Relaxed crystal structures

MoN (P-6m2), relaxed in r2SCAN+rVV10:
{"group": "P-6m2", "cell": {"a": 2.856, "c": 2.837}, "sites": [["Mo", "1a", 0, 0, 0], ["N", "1d", "1/3", "2/3", 0.5]]}

Mo2N (I41/amd), relaxed in r2SCAN+rVV10:
{"group": "I4_1/amd", "origin": 1, "cell": {"a": 4.248, "c": 7.899}, "sites": [["N", "4a", 0, 0, 0], ["Mo", "8e", 0, 0, 0.2642]]}

Mo2N3 (P-6m2), relaxed in r2SCAN+rVV10:
{"group": "P-6m2", "cell": {"a": 2.885, "c": 6.694}, "sites": [["Mo", "2g", 0, 0, 0.2088], ["N", "1c", "1/3", "2/3", 0], ["N", "2h", "1/3", "2/3", 0.3964]]}

MoN2 (P-6m2), relaxed in r2SCAN+rVV10:
{"group": "P-6m2", "cell": {"a": 2.899, "c": 3.874}, "sites": [["Mo", "1a", 0, 0, 0], ["N", "2h", "1/3", "2/3", 0.3205]]}

SrMo2N3 (R3m), relaxed in r2SCAN+rVV10:
{"group": "R3m", "cell": {"a": 3.024, "c": 26.105}, "sites": [["Mo", "3a", 0, 0, 0.0473], ["Mo", "3a", 0, 0, 0.1529], ["N", "3a", 0, 0, 0.3338], ["N", "3a", 0, 0, 0.4303], ["N", "3a", 0, 0, 0.8642], ["Sr", "3a", 0, 0, 0.5971]]}

CaMo2N3 (R3m), relaxed in r2SCAN+rVV10:
{"group": "R3m", "cell": {"a": 2.965, "c": 25.604}, "sites": [["Mo", "3a", 0, 0, 0.7147], ["Mo", "3a", 0, 0, 0.8231], ["N", "3a", 0, 0, -0.0008], ["N", "3a", 0, 0, 0.1016], ["N", "3a", 0, 0, 0.2044], ["Ca", "3a", 0, 0, 0.599]]}

CuMo2N3 (P-6m2), relaxed in r2SCAN+rVV10:
{"group": "P-6m2", "cell": {"a": 2.866, "c": 8.93}, "sites": [["Mo", "2g", 0, 0, 0.1572], ["N", "1c", "1/3", "2/3", 0], ["N", "2h", "1/3", "2/3", 0.2934], ["Cu", "1d", "1/3", "2/3", 0.5]]}

SrMo2N3 (P-6m2), relaxed in r2SCAN+rVV10:
{"group": "P-6m2", "cell": {"a": 3.002, "c": 8.736}, "sites": [["Mo", "2g", 0, 0, 0.1583], ["N", "1c", "1/3", "2/3", 0], ["N", "2h", "1/3", "2/3", 0.2969], ["Sr", "1f", "2/3", "1/3", 0.5]]}

SrMo2N3 (P-6m2), relaxed in r2SCAN:
{"group": "P-6m2", "cell": {"a": 3.01, "c": 8.752}, "sites": [["Mo", "2g", 0, 0, 0.1582], ["N", "1c", "1/3", "2/3", 0], ["N", "2h", "1/3", "2/3", 0.2966], ["Sr", "1f", "2/3", "1/3", 0.5]]}

MoN2 (I-42d), relaxed in r2SCAN+rVV10:
{"group": "I-42d", "cell": {"a": 5.818, "c": 8.469}, "sites": [["Mo", "4a", 0, 0, 0], ["N", "8d", 0.0613, 0.25, 0.125]]}

TiMoN2 (R-3m), relaxed in r2SCAN+rVV10:
{"group": "R-3m", "cell": {"a": 2.987, "c": 15.051}, "sites": [["Ti", "3a", 0, 0, 0], ["Mo", "3b", 0, 0, 0.5], ["N", "6c", 0, 0, 0.2558]]}

SrMo2N3 (Cmmm), relaxed in r2SCAN+rVV10:
{"group": "Cmmm", "cell": {"a": 4.053, "b": 12.179, "c": 3.317}, "sites": [["Sr", "2c", 0.5, 0, 0.5], ["Mo", "4i", 0, 0.1631, 0], ["N", "2a", 0, 0, 0], ["N", "4i", 0, 0.3313, 0]]}

SrMo2N3 (P-6m2), relaxed in r2SCAN+rVV10:
{"group": "P-6m2", "cell": {"a": 3.041, "c": 8.621}, "sites": [["Mo", "2g", 0, 0, 0.1591], ["N", "1c", "1/3", "2/3", 0], ["N", "2i", "2/3", "1/3", 0.2955], ["Sr", "1d", "1/3", "2/3", 0.5]]}

SrMo2N3 (C2/m), relaxed in r2SCAN+rVV10:
{"group": "C2/m", "cell": {"a": 11.043, "b": 3.259, "c": 4.397, "beta": 108.59}, "sites": [["Sr", "2a", 0, 0, 0], ["Mo", "4i", 0.3109, 0, 0.3581], ["N", "2d", 0, 0.5, 0.5], ["N", "4i", 0.3014, 0, 0.8326]]}
